Relaxed structures from a DFT study of an N dangling bond (backed by three Ga) near the interface of HfO2 on GaN(0001)

They can include metastable forms and reference structures, such as a clean host or a free molecule. Learned potentials proposed many of the starting structures, and made any amorphous part.

A reaction's end (Ga75H5Hf36N75O73, charge +1), relaxed in HSE06:
264
Lattice="11.4785 0 0 -0.4415 11.47 0 0.3635 -0.1144 23.3649" pbc="T T T"
N 6.754 0.422 0.07
N 8.985 2.595 0.083
N 5.807 3.366 0.07
N 2.598 3.959 0.106
N 4.914 6.387 0.111
N 1.854 7.008 0.107
N 10.271 7.864 0.138
N 1.018 10.24 0.107
N 0.601 1.581 0.196
N 11.012 4.706 0.15
N 7.122 8.661 0.175
N 4.203 9.322 0.187
N 8.045 5.62 0.254
N 3.701 0.963 0.356
N 9.377 10.923 0.359
Ga 4.397 4.552 0.709
Ga 0.596 8.414 0.701
Ga 8.521 0.844 0.783
Ga 10.766 2.901 0.832
Ga 7.577 3.77 0.774
Ga 1.296 5.246 0.796
Ga 9.87 6.083 0.837
Ga 5.857 10.112 0.794
Ga 2.818 10.588 0.754
Ga 5.416 1.623 0.868
Ga 2.281 2.189 0.897
Ga 6.664 6.815 0.887
Ga 3.558 7.578 0.892
Ga 8.973 9.104 0.878
Ga -0.283 11.387 1.009
N 8.503 0.758 2.748
N 7.603 3.813 2.744
N 4.477 4.57 2.704
N 0.548 8.384 2.705
N 5.871 9.959 2.74
N 2.766 10.656 2.744
N 5.412 1.531 2.794
N 2.303 2.251 2.828
N 10.708 2.995 2.793
N 1.389 5.311 2.756
N 9.809 6.094 2.783
N 6.701 6.869 2.79
N 3.605 7.614 2.806
N 8.927 9.134 2.795
N -0.335 11.409 2.898
Ga 6.746 0.261 3.413
Ga 3.641 0.97 3.402
Ga 8.929 2.534 3.41
Ga 5.826 3.328 3.388
Ga 2.73 4.054 3.398
Ga 11.118 4.792 3.415
Ga 8.046 5.588 3.417
Ga 4.925 6.331 3.407
Ga 1.827 7.094 3.403
Ga 10.276 7.873 3.413
Ga 7.155 8.658 3.422
Ga 4.095 9.411 3.387
Ga 1.02 10.129 3.43
Ga 9.349 10.932 3.441
Ga 0.541 1.747 3.47
N 3.631 0.984 5.349
N 5.832 3.306 5.339
N 4.08 9.401 5.342
N 6.73 0.23 5.354
N 0.527 1.759 5.404
N 8.924 2.526 5.37
N 2.735 4.062 5.355
N 11.118 4.813 5.373
N 8.035 5.593 5.365
N 4.943 6.351 5.352
N 1.843 7.106 5.359
N 10.248 7.879 5.366
N 7.156 8.643 5.362
N 0.985 10.152 5.379
N 9.354 10.928 5.38
Ga 8.485 0.738 6.014
Ga 5.4 1.507 5.959
Ga 2.307 2.266 5.978
Ga 10.685 3.038 6.031
Ga 7.598 3.804 5.989
Ga 4.503 4.57 5.981
Ga 1.404 5.326 6.005
Ga 9.804 6.097 6.01
Ga 6.704 6.865 6.005
Ga 3.613 7.624 5.986
Ga 0.527 8.377 6.022
Ga 8.919 9.146 6.021
Ga 5.834 9.918 5.999
Ga 2.755 10.67 5.99
Ga 11.128 11.434 5.999
N 11.56 -0.018 7.947
N 5.407 1.494 7.898
N 2.304 2.268 7.921
N 7.604 3.8 7.94
N 4.51 4.572 7.924
N 3.602 7.624 7.947
N 5.824 9.91 7.943
N 2.743 10.675 7.935
N 8.486 0.724 7.963
N 10.69 3.045 8.001
N 1.4 5.331 7.969
N 9.794 6.1 7.969
N 6.696 6.873 7.961
N 0.509 8.381 7.974
N 8.912 9.154 7.973
Ga 3.643 1.001 8.53
Ga 5.826 3.273 8.526
Ga 2.748 4.048 8.537
Ga 6.709 0.216 8.577
Ga 0.554 1.751 8.586
Ga 8.91 2.506 8.576
Ga 11.112 4.846 8.63
Ga 8.02 5.595 8.58
Ga 4.925 6.354 8.587
Ga 1.842 7.119 8.597
Ga 10.215 7.88 8.637
Ga 7.146 8.659 8.627
Ga 4.065 9.406 8.586
Ga 0.965 10.182 8.556
Ga 9.375 10.927 8.628
N 6.713 0.201 10.52
N 3.66 1.013 10.455
N 8.903 2.487 10.548
N 5.827 3.254 10.454
N 2.774 4.04 10.474
N 7.991 5.59 10.529
N 4.044 9.414 10.54
N 0.954 10.2 10.489
N 0.581 1.768 10.558
N 11.114 4.859 10.639
N 4.891 6.356 10.554
N 1.812 7.118 10.578
N 10.202 7.882 10.593
N 7.13 8.674 10.579
N 9.395 10.936 10.59
Ga 7.56 3.788 11.044
Ga 8.458 0.668 11.146
Ga 2.382 2.27 11.117
Ga 10.687 3.03 11.058
Ga 4.536 4.527 11.105
Ga 1.475 5.282 11.117
Ga 6.678 6.894 11.14
Ga 0.482 8.451 11.101
Ga 2.724 10.721 11.068
Ga 11.595 -0.017 11.235
Ga 5.413 1.49 11.158
Ga 3.575 7.656 11.181
Ga 5.786 9.937 11.248
Ga 9.714 6.125 11.288
Ga 8.894 9.161 11.329
O 10.602 2.795 12.908
O 7.51 3.692 12.917
O 4.783 4.22 12.936
O 2.035 5.275 12.941
H 8.861 9.257 12.885
O 2.512 11.04 12.85
O 5.391 1.262 12.963
O 2.503 2.406 13.015
O 6.398 6.891 12.984
O 0.637 8.634 12.977
O 0.348 0.092 13.107
O 8.319 0.611 13.068
O 9.277 6.253 13.064
O 3.383 7.868 13.069
O 5.654 9.917 13.109
Hf 8.815 2.473 13.874
Hf 1.52 7.051 13.881
Hf 0.694 1.94 13.974
Hf 6.404 5.093 14.078
Hf 3.925 0.831 14.157
Hf 5.132 8.038 14.168
Hf 3.315 4.344 14.317
Hf 1.229 10.219 14.302
O 4.676 6.033 14.605
Hf 6.865 11.093 14.573
O 11.429 6.006 14.71
O 9.013 4.094 15.034
Hf 9.414 6.183 14.997
O 6.784 9.024 14.992
O 1.887 0.824 15.14
O 1.468 3.427 15.195
O 3.08 10.46 15.154
O 10.454 1.822 15.344
O 3.972 2.537 15.436
O 2.392 5.924 15.432
O 5.572 0.377 15.544
O 7.735 1.72 15.474
O 7.418 6.281 15.548
O 1.423 8.298 15.46
O 6.015 4.093 15.779
O 11.304 10.189 15.751
O 8.507 10.747 15.873
O 4.274 8.381 16.102
O 9.663 7.951 16.214
Hf 0.676 4.966 16.345
Hf 10.694 0.188 16.665
Hf 6.019 2.224 16.678
Hf 7.816 8.892 16.664
Hf 9.368 3.14 16.875
O 9.935 5.262 16.883
Hf 4.176 10.389 16.852
Hf 2.514 2.212 17.006
Hf 2.99 7.127 16.988
Hf -0.022 8.61 17.085
O 6.199 10.143 17.181
O 4.646 5.878 17.32
O 2.407 4.351 17.364
Hf 6.681 5.454 17.407
O 0.841 1.198 17.533
O 0.632 6.617 17.543
O 7.538 3.442 17.567
O 11.368 3.586 17.583
O 3.539 0.523 17.689
O 2.038 8.9 17.822
O 6.926 7.491 17.89
O 9.801 1.445 18.028
O 4.427 2.836 18.072
O 10.603 10.172 18.161
O 6.093 0.919 18.347
O 8.164 9.575 18.7
Hf 3.819 4.725 18.784
Hf 10.337 5.635 18.878
O 8.366 5.756 18.869
O 4.37 9.84 18.862
O 3.012 6.703 19.064
Hf 11.538 2.255 19.171
O 5.852 4.844 19.235
O 10.221 7.65 19.218
Hf 6.336 10.564 19.186
O 2.172 2.692 19.321
Hf 4.319 1.193 19.578
O 10.111 3.729 19.652
Hf 7.906 7.588 19.702
Hf 2.766 8.942 19.676
Hf 9.62 10.469 19.944
O 11.378 0.543 20.267
O 2.241 10.691 20.344
O 8.342 0.165 20.428
O 6.401 8.918 20.468
O 5.686 0.086 20.738
O 5.536 2.528 20.68
O 1.296 5.052 20.733
O 1.254 7.87 20.798
O 3.864 4.72 20.935
Hf 6.187 4.408 21.127
O 10.059 5.878 21.129
O 3.908 7.917 21.094
O 8.942 8.759 21.11
O 6.858 6.472 21.185
O 2.952 1.447 21.34
O 0.222 2.782 21.292
O 7.947 3.404 21.265
Hf 10.766 7.835 21.332
O 11.097 9.871 21.277
Hf 2.163 3.31 21.431
Hf 2.533 6.409 21.351
Hf 7.083 1.349 21.48
Hf 1.398 -0.038 21.612
Hf 10.041 3.895 21.68
Hf 5.611 7.982 21.997
H 8.346 5.714 22.621
H 7.89 8.627 22.583
H 4 0.951 22.705
H 9.85 10.736 22.718

A reaction's end (Ga75H5Hf36N75O73, charge +1), relaxed in HSE06 under constraints:
264
Lattice="11.4785 0 0 -0.4415 11.47 0 0.3635 -0.1144 23.3649" pbc="T T T"
N 6.78 0.36 0.076
N 8.966 2.544 0.081
N 5.832 3.275 0.097
N 4.97 6.291 0.057
N 1.917 7.014 0.139
N 10.331 7.84 0.127
N 7.228 8.472 0.085
N 1.055 10.223 0.102
N 0.624 1.563 0.155
N 2.604 3.944 0.171
N 11.038 4.679 0.229
N 4.259 9.267 0.182
N 3.704 0.928 0.307
N 8.152 5.425 0.255
N 9.401 10.881 0.365
Ga 4.416 4.485 0.721
Ga 0.641 8.398 0.716
Ga 2.853 10.54 0.733
Ga 8.54 0.792 0.787
Ga 10.757 2.861 0.825
Ga 1.327 5.263 0.84
Ga 6.778 6.635 0.805
Ga 5.929 10.032 0.751
Ga 5.431 1.545 0.885
Ga 2.306 2.168 0.894
Ga 7.586 3.714 0.857
Ga 9.863 6.056 0.885
Ga 3.639 7.51 0.887
Ga 9.007 9.053 0.867
Ga -0.252 11.347 0.99
N 4.51 4.511 2.714
N 6.74 6.793 2.747
N 0.586 8.348 2.718
N 5.927 9.89 2.702
N 2.808 10.608 2.728
N 8.534 0.705 2.752
N 5.431 1.462 2.804
N 2.329 2.199 2.826
N 10.729 2.944 2.794
N 7.622 3.733 2.814
N 1.421 5.28 2.788
N 9.848 6.062 2.828
N 3.656 7.558 2.8
N 8.963 9.083 2.785
N -0.303 11.372 2.883
Ga 6.779 0.194 3.402
Ga 3.662 0.916 3.407
Ga 8.96 2.472 3.434
Ga 5.843 3.261 3.41
Ga 2.758 4.008 3.398
Ga 11.146 4.746 3.42
Ga 8.075 5.53 3.413
Ga 4.978 6.274 3.395
Ga 1.872 7.062 3.41
Ga 10.315 7.836 3.426
Ga 7.193 8.575 3.393
Ga 4.141 9.358 3.364
Ga 1.057 10.093 3.421
Ga 9.382 10.88 3.431
Ga 0.566 1.703 3.469
N 6.756 0.177 5.346
N 4.974 6.304 5.346
N 7.185 8.592 5.344
N 4.112 9.357 5.327
N 3.653 0.938 5.353
N 0.553 1.717 5.405
N 8.954 2.475 5.389
N 5.849 3.253 5.357
N 2.759 4.017 5.357
N 11.147 4.767 5.381
N 8.061 5.547 5.371
N 1.876 7.069 5.366
N 10.279 7.841 5.377
N 1.014 10.114 5.373
N 9.383 10.881 5.373
Ga 8.511 0.687 6.01
Ga 5.426 1.453 5.958
Ga 2.332 2.224 5.98
Ga 10.713 2.996 6.036
Ga 7.621 3.758 5.986
Ga 4.525 4.529 5.981
Ga 1.432 5.287 6.003
Ga 9.829 6.055 6.004
Ga 6.73 6.819 6.001
Ga 3.649 7.58 5.982
Ga 0.559 8.339 6.021
Ga 8.941 9.102 6.015
Ga 5.865 9.864 5.989
Ga 2.785 10.622 5.983
Ga -0.325 11.392 5.995
N 5.429 1.449 7.897
N 2.325 2.232 7.926
N 7.62 3.761 7.94
N 4.526 4.539 7.925
N 3.628 7.587 7.948
N 5.848 9.867 7.938
N 2.766 10.633 7.93
N 11.138 11.416 7.945
N 8.506 0.682 7.96
N 10.711 3.011 8.007
N 1.425 5.298 7.971
N 9.816 6.065 7.966
N 6.714 6.837 7.958
N 0.535 8.346 7.974
N 8.929 9.117 7.971
Ga 3.664 0.958 8.52
Ga 5.836 3.235 8.514
Ga 2.77 4.015 8.543
Ga 0.987 10.148 8.547
Ga 6.732 0.172 8.571
Ga 0.573 1.715 8.582
Ga 8.927 2.467 8.563
Ga 11.138 4.816 8.624
Ga 8.039 5.56 8.563
Ga 4.948 6.316 8.594
Ga 1.868 7.085 8.598
Ga 10.237 7.847 8.625
Ga 7.167 8.618 8.631
Ga 4.089 9.367 8.585
Ga 9.393 10.889 8.625
N 3.677 0.972 10.445
N 5.824 3.222 10.442
N 6.734 0.164 10.516
N 8.914 2.455 10.538
N 2.791 4.01 10.485
N 8.004 5.56 10.509
N 4.063 9.383 10.543
N 0.968 10.175 10.48
N 0.588 1.741 10.56
N 11.138 4.837 10.637
N 4.91 6.322 10.565
N 1.833 7.094 10.587
N 10.22 7.858 10.582
N 7.147 8.637 10.587
N 9.406 10.906 10.592
Ga 10.693 3.011 11.036
Ga 7.56 3.761 11
Ga 8.471 0.641 11.146
Ga 5.431 1.455 11.136
Ga 2.4 2.232 11.095
Ga 4.552 4.497 11.131
Ga 1.5 5.258 11.132
Ga 0.499 8.428 11.091
Ga 2.738 10.685 11.063
Ga 11.607 -0.047 11.224
Ga 6.698 6.855 11.155
Ga 3.599 7.627 11.192
Ga 9.727 6.098 11.255
Ga 8.911 9.128 11.328
Ga 5.806 9.904 11.254
O 2.502 11.013 12.845
O 5.413 1.228 12.945
O 10.581 2.823 12.898
O 7.461 3.653 12.856
H 8.886 9.24 12.886
O 2.514 2.323 12.988
O 4.801 4.22 12.973
O 2.09 5.289 12.954
O 9.232 6.276 13.011
O 6.409 6.843 13.003
O 0.645 8.645 12.967
O 0.336 0.084 13.103
O 8.314 0.621 13.082
O 3.412 7.864 13.083
O 5.679 9.899 13.116
Hf 8.789 2.497 13.833
Hf 0.691 1.95 13.914
Hf 1.53 7.066 13.87
Hf 3.926 0.831 14.107
Hf 6.472 5.054 14.12
Hf 5.154 8.006 14.195
Hf 1.208 10.228 14.302
Hf 3.374 4.396 14.377
O 4.701 6.035 14.643
O 11.394 6.039 14.631
Hf 6.864 11.088 14.584
O 8.753 4.186 14.939
Hf 9.359 6.289 14.94
O 6.79 9.041 15.012
O 1.433 3.465 15.08
O 1.844 0.865 15.168
O 3.056 10.506 15.162
O 10.414 1.915 15.334
O 3.985 2.513 15.411
O 2.369 5.969 15.44
O 5.579 0.391 15.536
O 7.72 1.804 15.514
O 1.386 8.349 15.45
O 7.369 6.349 15.598
O 5.909 4.125 15.825
O 11.291 10.272 15.769
O 8.509 10.8 15.893
O 4.243 8.394 16.123
Hf 0.639 4.947 16.244
O 9.655 7.999 16.238
Hf 10.681 0.286 16.7
Hf 5.984 2.235 16.695
O 9.893 5.288 16.674
Hf 7.794 8.916 16.707
Hf 9.235 3.178 16.786
Hf 4.182 10.403 16.843
Hf 2.507 2.138 16.905
Hf 2.926 7.149 17.031
Hf -0.018 8.685 17.075
O 2.362 4.235 17.235
O 6.213 10.198 17.186
O 4.513 5.89 17.383
O 0.599 6.625 17.431
Hf 6.551 5.524 17.463
O 0.789 1.4 17.601
O 7.461 3.498 17.58
O 11.172 3.762 17.645
O 3.486 0.468 17.701
O 2.013 8.935 17.862
O 9.729 1.561 18.022
O 6.856 7.568 17.956
O 4.217 2.751 18.185
O 10.62 10.26 18.168
O 6.067 0.963 18.355
Hf 10.299 5.687 18.625
O 8.339 5.836 18.715
O 8.203 9.633 18.692
Hf 3.621 4.657 18.839
O 4.401 9.907 18.871
O 2.828 6.65 19.094
O 10.343 7.61 19.246
Hf 6.376 10.608 19.2
Hf 11.425 2.5 19.265
O 5.698 4.801 19.271
O 1.789 3.36 19.521
Hf 4.319 1.099 19.645
Hf 7.967 7.629 19.737
Hf 2.781 9.056 19.708
O 10.128 4.112 19.839
Hf 9.634 10.629 19.936
O 11.47 0.67 20.22
O 8.352 0.277 20.407
O 2.423 10.856 20.41
O 6.469 8.977 20.499
O 5.734 0.094 20.773
O 5.482 2.524 20.757
O 1.308 8.106 20.835
O 3.618 4.784 20.97
O 3.933 7.976 21.031
O 9.021 8.945 21.027
O 6.774 6.484 21.066
O 2.786 1.685 21.178
O 7.885 3.453 21.244
Hf 6.109 4.425 21.172
O 0.906 5.395 21.207
O 9.374 6.398 21.308
Hf 10.823 7.998 21.327
O 11.126 10.014 21.273
O 11.434 2.852 21.407
Hf 2.471 6.508 21.351
Hf 7.085 1.416 21.535
Hf 1.427 0.104 21.606
Hf 1.872 3.486 21.584
Hf 9.857 4.074 21.871
H 8.648 6.355 21.942
Hf 5.63 7.974 21.959
H 8.083 8.218 22.53
H 4.059 0.939 22.662
H 9.869 10.698 22.722
